Relaxed point defects in SrCa3Sn4O12 (Pm)

Each is one defect in a periodic cell, named by the atoms that it adds and removes. Nearby atoms may have rearranged, and its site needn't be the most stable one. Unless it was free, the lattice is the bulk crystal's, which may come from another functional.

O in place of one Ca atom (Ca11O49Sn16Sr4, charge -2), loosely relaxed in r2SCAN:
80
Lattice="-11.1339 0 0.0007 -5.5636 7.9489 -5.6993 -5.5636 -7.9489 -5.6993" pbc="T T T"
Sr -16.744 0.077 -11.312
O -19.169 0.02 -10.977
O -13.552 0.005 -10.959
O -15.601 -1.645 -9.956
O -10.047 -1.647 -9.97
O -10.041 1.667 -9.978
O -15.547 1.622 -9.837
O -18.42 -2.394 -9.48
O -12.831 -2.367 -9.508
O -12.811 2.414 -9.479
Ca -14.057 -0.019 -8.626
Ca -8.482 0.063 -8.59
O -18.682 2.344 -8.636
O -16.251 -3.972 -8.497
O -10.635 -3.955 -8.505
O -16.147 3.967 -8.491
O -10.793 3.992 -8.465
Sn -16.758 -1.988 -8.296
Sn -11.193 -1.971 -8.309
Sn -11.131 2.031 -8.265
O -17.289 0.006 -8.2
O -11.738 0.024 -8.212
Ca -13.942 -3.897 -8.14
Sn -16.714 2.046 -8.144
Ca -8.357 -3.948 -8.014
Ca -13.837 3.997 -8.034
O -15.076 -1.575 -7.164
O -9.495 -1.623 -7.179
O -9.59 1.45 -7.056
O -15.015 1.55 -7.134
O -12.389 -5.462 -6.721
O -12.337 -2.385 -6.665
O -6.75 -5.55 -6.611
O -6.733 -2.401 -6.601
O -12.307 2.409 -6.582
O -12.325 5.552 -6.591
O -6.66 5.655 -6.533
O -6.499 2.265 -6.304
O -14.653 -3.96 -5.826
O -8.938 -3.962 -5.669
Sr -11.166 -0.018 -5.663
Sr -5.561 -0.018 -5.652
O -14.56 3.974 -5.687
Sr -5.607 7.932 -5.704
Sn -14.102 -5.917 -5.605
Sn -8.404 -1.983 -5.456
Sn -8.391 2.053 -5.509
O -8.992 3.985 -5.531
Sn -8.429 5.924 -5.537
Sn -14 5.957 -5.473
Sn -8.421 -5.941 -5.424
Sn -13.995 -2.041 -5.444
Sn -13.979 2.008 -5.443
O -7.972 0.011 -5.261
Ca -11.233 -3.886 -5.204
O -13.564 -0.005 -5.224
Ca -5.732 -3.969 -5.089
Ca -11.258 3.987 -5.147
Ca -5.704 4.052 -5.116
O -12.6 -5.533 -4.336
O -10.054 1.651 -4.27
O -10.02 -1.649 -4.249
O -4.454 -1.648 -4.225
O -4.423 1.603 -4.183
O -12.717 -2.428 -3.931
O -7.264 -2.362 -3.778
O -12.87 2.457 -3.771
O -7.329 2.42 -3.748
Ca -8.511 -0.019 -2.953
Ca -2.982 0.033 -2.884
Sn -11.246 -2.046 -2.603
Sn -5.591 -1.997 -2.559
Sn -11.231 1.994 -2.631
Sn -5.662 2.016 -2.611
O -11.798 -0.009 -2.537
O -6.205 0.008 -2.488
O -9.522 -1.603 -1.492
O -9.59 1.5 -1.523
O -4.026 -1.426 -1.39
O -3.995 1.643 -1.413

O in place of one Ca atom (Ca11O49Sn16Sr4, charge -4), loosely relaxed in r2SCAN:
80
Lattice="-11.1339 0 0.0007 -5.5636 7.9489 -5.6993 -5.5636 -7.9489 -5.6993" pbc="T T T"
O -19.1 -0.026 -11.005
O -13.54 0.004 -11.001
O -10.175 1.697 -10.119
O -15.617 -1.707 -10.043
O -10.037 -1.636 -9.973
O -15.505 1.566 -9.898
O -18.385 -2.366 -9.48
O -12.862 -2.435 -9.541
O -12.842 2.433 -9.491
O -18.719 1.958 -9.288
Ca -19.499 -0.063 -8.597
Ca -14.118 0.012 -8.624
O -16.18 -3.974 -8.507
Sn -16.753 2.289 -8.454
O -10.638 3.975 -8.528
Sn -11.166 1.967 -8.361
Sn -16.722 -1.987 -8.323
Sn -11.217 -2.019 -8.326
O -17.18 0.003 -8.273
Ca -8.284 3.976 -8.255
O -11.783 -0.006 -8.241
Ca -8.389 -3.976 -8.13
Ca -13.851 -3.975 -7.976
Ca -13.7 3.976 -7.956
O -15.851 3.974 -7.582
O -15.04 -1.64 -7.198
O -9.526 -1.612 -7.193
O -15.061 1.537 -7.158
O -9.569 1.48 -7.179
O -12.379 -5.625 -6.689
O -12.381 -2.325 -6.691
O -6.753 2.375 -6.655
O -6.754 5.576 -6.656
O -6.733 -5.583 -6.648
O -6.732 -2.363 -6.649
O -12.281 2.42 -6.649
O -12.279 5.529 -6.648
O -8.815 -3.975 -5.786
Sr -16.702 0.064 -5.823
O -9.021 3.975 -5.843
Sr -11.134 -7.898 -5.699
Sr -11.133 -0.05 -5.699
O -14.538 -3.975 -5.62
Sn -8.434 -5.912 -5.482
Sn -8.434 -2.038 -5.482
Sn -13.971 1.985 -5.492
Sn -8.419 2.023 -5.536
Sn -8.419 5.927 -5.535
Sn -13.971 5.964 -5.494
Sn -13.951 -5.936 -5.441
Sn -13.95 -2.014 -5.441
O -14.332 3.975 -5.419
Ca -5.574 3.976 -5.352
O -13.536 0.025 -5.308
O -7.979 -0.004 -5.303
Ca -5.717 -3.974 -5.183
Ca -11.271 3.974 -5.151
O -4.607 -1.691 -4.417
O -4.475 1.636 -4.274
O -10.052 1.708 -4.343
O -9.941 -1.565 -4.198
O -11.806 -3.976 -3.757
O -7.277 -2.434 -3.794
O -12.819 2.369 -3.783
O -7.299 2.432 -3.841
O -13.153 -1.955 -3.589
Ca -8.552 -0.01 -2.923
Ca -13.939 0.063 -2.899
O -5.103 3.974 -2.894
Sn -11.189 -2.29 -2.755
Sn -5.603 -1.965 -2.662
O -11.618 -0.002 -2.574
Sn -11.161 1.988 -2.623
Sn -5.654 2.019 -2.625
O -6.219 0.006 -2.542
O -9.496 -1.536 -1.46
O -4.004 -1.48 -1.48
O -9.477 1.642 -1.499
O -3.964 1.612 -1.492
Sr -11.136 -0.064 -0.126

O in place of one Ca atom (Ca11O49Sn16Sr4, charge -1, atomic moments summing to 0.9 μB), loosely relaxed in r2SCAN:
80
Lattice="-11.1339 0 0.0007 -5.5636 7.9489 -5.6993 -5.5636 -7.9489 -5.6993" pbc="T T T"
Sr -16.707 0.016 -11.371
O -13.607 0.006 -10.942
O -19.121 0.083 -10.919
O -15.715 1.748 -9.954
O -10.057 1.688 -9.994
O -15.594 -1.666 -9.949
O -10.025 -1.629 -9.949
O -18.435 -2.347 -9.462
O -12.819 -2.343 -9.509
O -12.862 2.362 -9.455
O -18.611 2.171 -8.761
Ca -13.997 -0.06 -8.617
Ca -8.521 -0.053 -8.584
O -16.294 -3.973 -8.503
O -10.639 -3.969 -8.481
O -16.158 3.973 -8.454
O -10.811 3.973 -8.471
Sn -16.76 -1.977 -8.293
Sn -11.19 -1.995 -8.296
Sn -11.14 2.015 -8.263
Ca -13.998 -3.872 -8.222
O -17.287 0.036 -8.182
O -11.71 0.007 -8.205
Sn -16.615 2.033 -8.115
Ca -8.342 -3.957 -8.018
Ca -13.81 4.001 -8.015
O -15.074 -1.562 -7.18
O -9.509 -1.645 -7.151
O -14.939 1.541 -7.16
O -9.556 1.454 -7.088
O -12.337 -2.416 -6.661
O -12.326 -5.554 -6.576
O -6.744 -5.573 -6.6
O -6.725 -2.381 -6.599
O -12.285 2.404 -6.57
O -12.312 5.58 -6.581
O -6.65 5.651 -6.523
O -6.52 2.284 -6.359
O -14.681 -3.962 -5.921
Sn -14.138 -5.922 -5.651
O -8.896 -3.962 -5.676
Sr -11.162 -0.026 -5.655
O -14.539 3.981 -5.682
Sr -5.643 7.932 -5.688
Sr -5.558 -0.026 -5.631
Sn -13.996 -2.056 -5.467
Sn -8.391 2.037 -5.503
O -8.97 3.973 -5.479
Sn -8.422 5.914 -5.542
Sn -13.991 5.978 -5.469
Sn -8.435 -5.943 -5.433
Sn -8.391 -1.984 -5.449
Sn -13.961 2.007 -5.433
O -7.969 0.011 -5.26
Ca -11.15 -3.883 -5.198
O -13.568 -0.015 -5.236
Ca -5.739 -3.977 -5.106
Ca -11.254 3.988 -5.145
Ca -5.686 4.032 -5.109
O -10.05 1.649 -4.272
O -12.971 -4.983 -4.166
O -10.016 -1.672 -4.244
O -4.455 -1.683 -4.246
O -4.437 1.629 -4.207
O -12.73 -2.407 -3.918
O -7.266 -2.362 -3.769
O -12.869 2.45 -3.767
O -7.314 2.407 -3.722
Ca -8.492 -0.031 -2.958
Ca -2.976 0.008 -2.908
Sn -11.237 -2.03 -2.592
Sn -5.584 -2.014 -2.573
Sn -11.239 1.984 -2.634
Sn -5.655 2.009 -2.588
O -11.804 -0.016 -2.537
O -6.177 -0.001 -2.513
O -9.596 1.468 -1.552
O -9.513 -1.58 -1.474
O -4.006 -1.465 -1.411
O -3.971 1.635 -1.439

O in place of one Ca atom (Ca11O49Sn16Sr4, charge -3, atomic moments summing to 0.9 μB), loosely relaxed in r2SCAN:
80
Lattice="-11.1339 0 0.0007 -5.5636 7.9489 -5.6993 -5.5636 -7.9489 -5.6993" pbc="T T T"
O -19.103 -0.023 -11.005
O -13.546 0.003 -10.994
O -10.138 1.694 -10.093
O -15.63 -1.703 -10.038
O -10.041 -1.639 -9.982
O -15.505 1.534 -9.891
O -18.398 -2.399 -9.498
O -12.856 -2.433 -9.542
O -12.827 2.432 -9.504
O -18.661 2.031 -9.328
Ca -19.542 -0.022 -8.619
Ca -14.086 -0.013 -8.621
O -16.187 -3.974 -8.51
O -10.628 3.974 -8.513
Sn -11.165 1.976 -8.357
Sn -16.748 2.133 -8.402
Sn -16.742 -1.997 -8.327
Sn -11.205 -2.022 -8.327
O -17.23 -0.001 -8.253
O -11.758 -0.003 -8.257
Ca -8.266 3.975 -8.193
Ca -8.377 -3.975 -8.085
Ca -13.861 -3.974 -7.993
Ca -13.703 3.975 -7.995
O -15.898 3.975 -7.642
O -15.059 -1.633 -7.203
O -9.52 -1.603 -7.194
O -15.086 1.513 -7.159
O -9.556 1.505 -7.183
O -12.379 -5.628 -6.701
O -12.378 -2.321 -6.701
O -12.296 2.418 -6.658
O -6.762 2.375 -6.659
O -12.296 5.532 -6.657
O -6.762 5.575 -6.659
O -6.739 -5.577 -6.647
O -6.738 -2.371 -6.646
O -8.833 -3.974 -5.762
Sr -16.714 0.031 -5.781
O -9 3.975 -5.823
Sr -11.136 -7.905 -5.716
Sr -11.136 -0.043 -5.716
O -14.523 -3.974 -5.638
O -14.41 3.975 -5.564
Sn -13.956 -5.937 -5.464
Sn -8.442 -5.914 -5.477
Sn -13.956 -2.011 -5.464
Sn -8.442 -2.035 -5.477
Sn -13.981 1.99 -5.497
Sn -8.424 2.014 -5.523
Sn -8.424 5.936 -5.523
Sn -13.982 5.959 -5.496
O -13.539 0.024 -5.305
O -7.983 -0.002 -5.297
Ca -5.63 3.976 -5.315
Ca -5.705 -3.975 -5.184
Ca -11.261 3.974 -5.163
O -4.574 -1.692 -4.393
O -4.476 1.638 -4.281
O -10.066 1.704 -4.339
O -9.941 -1.533 -4.192
O -7.263 -2.432 -3.805
O -12.833 2.4 -3.8
O -7.291 2.432 -3.843
O -11.583 -3.974 -3.63
O -13.097 -2.03 -3.629
Ca -13.979 0.022 -2.919
Ca -8.522 0.014 -2.922
O -5.088 3.974 -2.901
Sn -11.184 -2.133 -2.703
Sn -5.602 -1.976 -2.657
O -11.667 0.002 -2.554
O -6.194 0.003 -2.557
Sn -11.179 1.997 -2.627
Sn -5.641 2.022 -2.627
O -9.522 -1.512 -1.46
O -3.993 -1.505 -1.483
O -9.497 1.634 -1.503
O -3.957 1.604 -1.495
Sr -11.151 -0.03 -0.082

O in place of one Ca atom (Ca11O49Sn16Sr4, charge +1, atomic moments summing to 0.9 μB), loosely relaxed in r2SCAN:
80
Lattice="-11.1339 0 0.0007 -5.5636 7.9489 -5.6993 -5.5636 -7.9489 -5.6993" pbc="T T T"
Sr -16.695 -0.002 -11.391
O -19.104 -0.001 -11.167
O -13.583 -0.002 -10.966
O -10.161 -1.784 -10.075
O -10.162 1.784 -10.077
O -15.622 -1.734 -10.012
O -15.621 1.73 -10.012
O -18.378 -2.526 -9.51
O -12.892 -2.474 -9.504
O -18.377 2.524 -9.511
O -12.892 2.471 -9.504
Ca -14.16 -0.001 -8.642
O -16.21 -3.997 -8.507
O -16.21 3.994 -8.507
O -10.604 -3.895 -8.399
Sn -11.257 -1.949 -8.389
Sn -11.256 1.947 -8.39
O -10.603 3.893 -8.4
Sn -16.785 -2.049 -8.33
O -17.037 -0.001 -8.316
O -11.856 -0.001 -8.257
Sn -16.785 2.047 -8.33
Ca -8.302 -4.068 -8.086
Ca -8.301 4.065 -8.084
Ca -13.929 -4.016 -8.013
Ca -13.928 4.012 -8.013
O -8.951 -0.001 -7.76
O -15.071 -1.651 -7.208
O -15.072 1.649 -7.208
O -9.531 -1.195 -7.143
O -9.531 1.193 -7.144
O -12.304 -5.558 -6.612
O -6.75 -5.524 -6.65
O -6.74 -2.353 -6.621
O -12.247 -2.327 -6.618
O -12.247 2.326 -6.619
O -6.741 2.35 -6.622
O -6.749 5.522 -6.649
O -12.304 5.556 -6.612
O -8.973 -3.879 -5.784
O -8.973 3.876 -5.784
O -14.484 -3.988 -5.699
Sr -16.615 -0.001 -5.706
O -14.484 3.986 -5.698
Sr -11.3 -0.001 -5.552
Sn -8.409 -5.9 -5.487
Sn -13.981 -2.03 -5.487
Sn -13.981 2.028 -5.488
Sn -8.41 5.897 -5.487
Sn -13.975 -5.981 -5.4
Sn -8.325 -1.97 -5.38
Sn -8.325 1.967 -5.38
Sn -13.975 5.979 -5.4
O -13.702 -0.002 -5.266
Ca -11.255 -3.965 -5.189
Ca -5.641 -3.987 -5.16
Ca -11.256 3.963 -5.189
Ca -5.64 3.985 -5.159
O -7.852 -0.001 -5.094
O -4.49 -1.766 -4.285
O -10.01 -1.647 -4.294
O -10.009 1.643 -4.293
O -4.489 1.764 -4.284
O -7.224 -2.479 -3.751
O -12.802 -2.341 -3.825
O -12.801 2.339 -3.826
O -7.223 2.476 -3.751
Ca -2.929 -0.001 -2.895
Ca -8.399 -0.001 -2.734
Sn -11.161 -1.99 -2.613
Sn -5.6 -2.042 -2.581
Sn -11.161 1.987 -2.614
Sn -5.6 2.04 -2.58
O -11.732 -0.002 -2.536
O -6.063 -0.001 -2.517
O -9.504 -1.628 -1.473
O -3.901 -1.636 -1.5
O -9.504 1.626 -1.473
O -3.902 1.634 -1.5
Sr -11.142 -0.001 -0.011

O in place of one Sn atom (Ca12O49Sn15Sr4, charge +2, atomic moments summing to 1.7 μB), loosely relaxed in r2SCAN:
80
Lattice="-11.1339 0 0.0007 -5.5636 7.9489 -5.6993 -5.5636 -7.9489 -5.6993" pbc="T T T"
Sr -11.151 -0.005 -11.332
O -19.162 -0.042 -11.006
O -13.599 0.027 -10.954
O -15.635 -1.682 -10.007
O -10.044 -1.695 -9.957
O -15.421 1.427 -9.927
O -10.047 1.644 -9.937
O -18.446 2.397 -9.614
O -18.373 -2.511 -9.534
O -12.848 -2.344 -9.489
O -12.808 2.451 -9.49
Ca -8.518 0.081 -8.659
Ca -14.049 -0.06 -8.626
O -10.679 -3.954 -8.48
O -10.65 3.983 -8.477
O -16.233 3.754 -8.409
Sn -16.726 -2.116 -8.328
Sn -11.185 -1.98 -8.273
Sn -11.19 2.013 -8.284
O -11.723 0.016 -8.194
O -17.443 -0.18 -8.097
Ca -8.356 3.872 -8.129
Ca -13.835 -3.959 -8.042
Ca -8.398 -3.934 -8.038
Ca -13.833 3.973 -8.039
O -16.677 2.528 -7.901
O -15.081 -1.604 -7.191
O -9.502 -1.566 -7.154
O -9.433 1.627 -7.165
O -14.904 1.446 -7.072
O -17.526 2.66 -6.875
O -12.356 -5.545 -6.71
O -12.345 5.552 -6.658
O -6.7 -5.46 -6.595
O -12.312 -2.405 -6.598
O -6.758 -2.382 -6.636
O -12.252 2.409 -6.569
O -6.75 5.554 -6.61
Sr -11.189 -7.926 -5.691
O -14.567 -3.971 -5.742
O -9.027 -3.97 -5.65
Sr -11.167 -0.064 -5.696
Sr -16.67 0.042 -5.736
O -8.915 3.928 -5.741
O -14.561 3.953 -5.746
Sn -14.021 -5.952 -5.509
Sn -8.355 -5.888 -5.497
Sn -14.003 -2.021 -5.479
Sn -8.435 -2.009 -5.455
Sn -13.992 5.911 -5.463
Sn -8.435 5.929 -5.487
Sn -8.555 1.967 -5.361
Sn -13.907 2.057 -5.368
O -13.566 0.005 -5.262
O -7.968 0.014 -5.221
Ca -11.242 4.024 -5.197
Ca -11.361 -4.07 -5.122
Ca -5.675 -3.929 -5.119
Ca -5.664 4.115 -5.075
O -4.48 -1.654 -4.284
O -4.448 1.676 -4.26
O -10.085 -1.764 -4.211
O -10.1 1.528 -4.209
O -7.195 2.483 -3.956
O -12.824 -2.467 -3.789
O -7.281 -2.395 -3.794
O -12.829 2.476 -3.727
Ca -3.016 0.014 -2.891
O -10.54 3.923 -2.857
Ca -8.466 -0.094 -2.828
Sn -5.619 -1.992 -2.614
Sn -11.285 -1.883 -2.578
Sn -11.2 2.012 -2.569
Sn -5.613 2.01 -2.626
O -6.154 0.014 -2.528
O -11.857 0.047 -2.448
O -9.577 -1.678 -1.484
O -3.967 -1.581 -1.461
O -9.54 1.514 -1.472
O -3.94 1.633 -1.467

O in place of one Sn atom (Ca12O49Sn15Sr4, charge +4, atomic moments summing to 1.6 μB), loosely relaxed in r2SCAN:
80
Lattice="-11.1339 0 0.0007 -5.5636 7.9489 -5.6993 -5.5636 -7.9489 -5.6993" pbc="T T T"
Sr -11.136 0.021 -11.286
O -13.55 -0.025 -10.97
O -19.099 0.011 -10.884
O -15.56 1.746 -10.071
O -10.009 -1.696 -9.906
O -15.584 -1.569 -9.903
O -10.008 1.658 -9.911
O -12.83 -2.454 -9.477
O -12.881 2.341 -9.457
O -18.354 -2.267 -9.413
Ca -8.577 -0.053 -8.576
Ca -14.085 0.049 -8.643
O -10.709 -4.002 -8.421
O -10.7 3.926 -8.388
Sn -16.632 -2.171 -8.289
Sn -11.215 -2.02 -8.281
Sn -11.21 1.953 -8.285
O -11.754 -0.032 -8.214
Ca -13.795 -4.058 -8.051
Ca -8.407 -3.88 -8.102
O -17.346 0.369 -8.1
Ca -13.799 3.987 -8.023
Ca -8.377 3.958 -7.989
O -16.879 1.672 -7.85
O -15.572 1.632 -7.352
O -9.527 -1.631 -7.126
O -15.088 -1.501 -7.145
O -9.554 1.537 -7.12
O -12.34 -5.649 -6.674
O -12.446 2.358 -6.656
O -6.611 -5.514 -6.574
O -12.309 -2.397 -6.578
O -6.617 -2.345 -6.626
O -6.732 2.383 -6.629
O -6.767 5.401 -6.57
O -12.358 5.56 -6.61
O -8.877 -3.99 -5.804
O -14.503 -3.982 -5.698
Sr -11.182 -0.111 -5.688
O -8.939 3.902 -5.657
O -14.554 3.96 -5.711
Sr -11.15 7.93 -5.687
Sn -8.298 -5.938 -5.554
Sr -5.588 -0.048 -5.579
Sn -14.023 -5.981 -5.514
Sn -8.305 -2.077 -5.525
Sn -13.976 -2.011 -5.459
Sn -8.503 1.915 -5.406
Sn -8.42 5.903 -5.415
Sn -13.992 5.955 -5.442
Ca -11.212 -4.096 -5.343
O -13.616 0.051 -5.273
Sn -13.909 2.062 -5.286
O -8.038 -0.087 -5.204
Ca -11.238 3.956 -5.236
Ca -5.634 -3.979 -5.085
Ca -5.691 3.929 -5.079
O -4.476 1.703 -4.29
O -9.984 -1.944 -4.195
O -4.444 -1.727 -4.231
O -10.084 1.48 -4.228
O -12.863 -5.205 -3.974
O -7.225 -2.454 -3.81
O -7.241 2.329 -3.845
O -12.852 -2.329 -3.723
O -12.76 2.581 -3.745
O -10.178 -3.263 -3.456
Ca -3.018 -0.108 -2.868
O -10.479 3.906 -2.892
Ca -8.42 -0.039 -2.826
Sn -5.615 -2.044 -2.576
Sn -11.161 1.999 -2.579
Sn -5.609 1.957 -2.602
O -6.096 -0.046 -2.548
O -11.865 0.055 -2.452
Sn -11.344 -1.868 -2.444
O -9.5 1.532 -1.484
O -3.935 1.557 -1.467
O -3.961 -1.681 -1.407
O -9.604 -1.53 -1.406

O in place of one Sn atom (Ca12O49Sn15Sr4, charge -2), loosely relaxed in r2SCAN:
80
Lattice="-11.1339 0 0.0007 -5.5636 7.9489 -5.6993 -5.5636 -7.9489 -5.6993" pbc="T T T"
Sr -11.19 0.057 -11.354
O -13.575 0.011 -10.922
O -15.659 -1.677 -9.993
O -15.612 1.651 -9.956
O -9.982 -1.478 -9.938
O -10.238 1.695 -9.816
O -18.384 -2.406 -9.549
O -12.819 -2.432 -9.474
O -12.962 2.438 -9.423
O -18.377 2.325 -9.319
Ca -19.641 0.382 -8.823
Ca -14.108 0.019 -8.624
O -16.21 3.985 -8.457
O -16.147 -3.997 -8.44
O -10.728 4.011 -8.424
Sn -16.748 -2.006 -8.276
Sn -11.168 -1.979 -8.289
Sn -16.746 1.993 -8.251
O -17.332 -0.036 -8.214
Sn -11.302 2.004 -8.223
Ca -8.437 3.884 -8.192
O -11.85 -0.014 -8.1
Ca -13.952 4.022 -8.061
Ca -8.324 -3.909 -8.027
Ca -13.791 -4.242 -7.776
O -15.113 -1.461 -7.15
O -9.463 -1.541 -7.205
O -15.053 1.585 -7.157
O -9.541 1.625 -7.106
O -12.099 -5.542 -6.722
O -6.637 -5.591 -6.556
O -6.724 -2.494 -6.598
O -12.232 -2.396 -6.585
O -12.322 2.487 -6.551
O -12.366 5.604 -6.61
O -6.735 5.601 -6.582
O -6.674 2.337 -6.516
O -14.52 -6.768 -5.922
O -13.596 -7.871 -5.71
Sr -11.183 -7.826 -5.73
O -9.052 -3.973 -5.726
Sr -11.07 -0.029 -5.686
Sr -5.607 -0.009 -5.676
O -14.614 3.963 -5.706
O -8.954 3.974 -5.738
O -14.431 -3.865 -5.629
Sn -8.427 -5.904 -5.456
Sn -13.966 -1.96 -5.495
Sn -8.426 -2.039 -5.494
Sn -13.974 2.013 -5.454
Sn -14.051 5.892 -5.469
Sn -8.395 2.013 -5.44
Sn -8.424 5.936 -5.442
O -7.993 -0.015 -5.262
O -13.467 0.026 -5.228
Ca -5.781 3.986 -5.163
Ca -11.224 4.075 -5.152
Ca -11.594 -4.166 -5.087
Ca -5.433 -4.147 -5.12
O -4.413 1.591 -4.269
O -9.997 -1.611 -4.213
O -4.437 -1.598 -4.224
O -10.005 1.634 -4.205
O -7.318 -2.346 -3.758
O -7.203 2.438 -3.826
O -12.819 2.529 -3.808
O -12.864 -2.369 -3.735
Ca -8.383 -0.182 -2.963
Ca -2.951 -0.089 -2.909
O -4.961 4.04 -2.949
Sn -11.213 -2.004 -2.604
Sn -5.628 -1.981 -2.603
O -6.099 0.01 -2.568
Sn -11.234 2.003 -2.635
Sn -5.517 2.044 -2.643
O -11.772 0.028 -2.497
O -9.266 1.486 -1.679
O -9.559 -1.605 -1.463
O -3.787 1.605 -1.536
O -3.985 -1.563 -1.416

O in place of one Sn atom (Ca12O49Sn15Sr4, charge -4), loosely relaxed in r2SCAN:
80
Lattice="-11.1339 0 0.0007 -5.5636 7.9489 -5.6993 -5.5636 -7.9489 -5.6993" pbc="T T T"
Sr -11.181 -0.021 -11.345
Sr -16.692 0.185 -11.163
O -19.116 -0.013 -10.959
O -13.596 0.028 -10.932
O -15.661 -1.739 -9.971
O -10.104 1.658 -9.979
O -15.399 1.957 -9.969
O -9.998 -1.638 -9.937
O -18.533 2.397 -9.62
O -12.824 -2.416 -9.508
O -12.73 2.484 -9.49
Ca -8.598 0.136 -8.689
Ca -14.274 0.159 -8.643
O -16.679 0.491 -8.647
O -10.698 -3.944 -8.546
O -10.487 4.023 -8.461
Sn -16.75 -2.198 -8.273
Sn -11.207 -1.967 -8.295
Sn -11.151 2.082 -8.252
O -16.517 4.108 -8.348
O -11.757 0.037 -8.229
Ca -14.392 3.59 -8.242
O -17.683 -0.432 -8.062
Ca -13.795 -3.918 -8.007
Ca -8.439 -3.94 -8.041
Ca -7.878 3.759 -7.963
O -15.087 -1.556 -7.204
O -9.491 -1.548 -7.182
O -9.485 1.569 -7.14
O -14.755 1.668 -7.102
O -6.643 -5.556 -6.572
O -12.295 -5.518 -6.616
O -6.772 -2.65 -6.634
O -12.323 -2.392 -6.598
O -12.226 5.629 -6.566
O -12.08 2.374 -6.455
O -6.755 5.665 -6.548
O -6.778 2.435 -6.396
Sr -16.611 0.368 -6.074
O -14.636 -3.927 -5.802
O -8.99 -3.899 -5.704
Sr -11.127 -0.031 -5.743
O -14.495 4.006 -5.746
O -8.988 3.986 -5.664
Sn -14.042 -5.912 -5.504
Sn -8.34 -5.875 -5.513
Sn -8.36 -1.986 -5.452
Sn -13.939 5.942 -5.502
Sn -8.454 5.957 -5.469
Sn -14.031 -1.977 -5.45
Sn -8.415 2.002 -5.393
Sn -13.852 2.054 -5.414
Ca -5.633 4.01 -5.264
O -13.49 0.007 -5.177
O -7.863 -0.024 -5.226
Ca -11.218 4.072 -5.181
Ca -5.694 -3.954 -5.043
Ca -11.28 -4.228 -4.876
O -4.571 -1.542 -4.327
O -4.451 1.727 -4.266
O -9.991 -1.561 -4.226
O -10.024 1.521 -4.23
O -12.938 -2.339 -3.757
O -12.803 5.329 -3.85
O -7.287 -2.454 -3.727
O -12.829 2.438 -3.699
O -7.379 2.341 -3.625
Ca -8.428 -0.027 -2.895
Ca -3.001 0.003 -2.923
O -10.5 3.878 -2.841
Sn -5.612 -1.982 -2.582
Sn -11.222 -1.907 -2.603
Sn -11.165 1.974 -2.594
Sn -5.629 2.008 -2.603
O -11.831 0.036 -2.463
O -6.153 0.028 -2.408
O -9.525 1.513 -1.459
O -3.874 1.704 -1.541
O -9.56 -1.486 -1.418
O -3.979 -1.461 -1.425

O in place of one Sn atom (Ca12O49Sn15Sr4, charge -6), loosely relaxed in r2SCAN:
80
Lattice="-11.1339 0 0.0007 -5.5636 7.9489 -5.6993 -5.5636 -7.9489 -5.6993" pbc="T T T"
O -13.487 0.009 -11.041
O -19.126 -0.08 -10.935
O -15.622 -1.599 -10.062
O -10.107 -1.624 -10.031
O -15.504 1.666 -9.972
O -10.082 1.702 -9.87
O -12.826 -2.391 -9.625
O -12.851 2.479 -9.589
O -18.413 -2.5 -9.536
Ca -14.211 0.017 -8.747
Ca -8.56 0.184 -8.64
O -16.166 4.042 -8.498
O -10.8 4.002 -8.481
Sn -16.749 -2.018 -8.389
Sn -11.28 -1.999 -8.358
O -17.278 -0.017 -8.308
Sn -11.311 1.955 -8.313
O -11.957 -0.036 -8.244
Sn -16.913 2.1 -8.209
Ca -8.324 -4.043 -8.126
Ca -13.911 3.999 -8.078
O -7.837 2.085 -7.69
O -9.53 -1.605 -7.278
O -15.004 1.633 -7.331
O -15.154 -1.463 -7.208
O -9.972 1.378 -6.972
O -11.981 -5.559 -6.696
O -6.722 -5.539 -6.695
O -6.714 -2.414 -6.67
O -12.464 2.524 -6.71
O -6.701 5.705 -6.674
O -12.229 -2.329 -6.584
O -12.327 5.509 -6.649
O -6.083 2.355 -6.149
O -8.944 4.009 -5.903
O -8.923 -3.951 -5.79
Sr -11.229 -7.772 -5.682
Ca -13.939 -5.844 -5.744
Sr -16.684 0.002 -5.74
Sn -8.304 2.058 -5.713
O -14.596 4.011 -5.714
Sn -8.414 -5.953 -5.556
Sn -14.005 -1.985 -5.614
Sn -8.41 -1.979 -5.584
Sr -11.238 -0.035 -5.633
Sn -14.067 2.034 -5.56
Sn -8.427 5.943 -5.558
Sn -13.982 5.959 -5.484
O -14.68 -3.811 -5.404
O -13.619 0.019 -5.371
O -7.955 -0.01 -5.425
Ca -11.189 3.893 -5.259
Ca -11.192 -3.988 -5.236
Ca -5.762 -4.004 -5.155
Ca -5.7 4.243 -5.185
O -10.021 1.716 -4.413
O -9.978 -1.625 -4.319
O -4.443 -1.562 -4.218
O -4.344 1.511 -4.199
O -12.469 -5.387 -4.132
O -7.269 -2.398 -3.882
O -12.805 -2.308 -3.883
O -12.824 2.411 -3.927
O -7.354 2.206 -3.844
Ca -14.104 -4.068 -3.066
Ca -8.489 0.147 -3.088
Ca -2.953 -0.017 -3
O -10.736 3.995 -2.907
O -5.017 4.015 -2.949
Sn -11.183 -1.964 -2.672
O -11.788 0.015 -2.713
Sn -11.153 2.034 -2.738
Sn -5.653 2.055 -2.749
Sn -5.659 -1.955 -2.615
O -6.228 -0.001 -2.523
O -9.481 -1.587 -1.552
O -9.681 1.379 -1.617
O -3.824 1.652 -1.61
O -4.006 -1.466 -1.476
Sr -11.064 0.082 -0.072
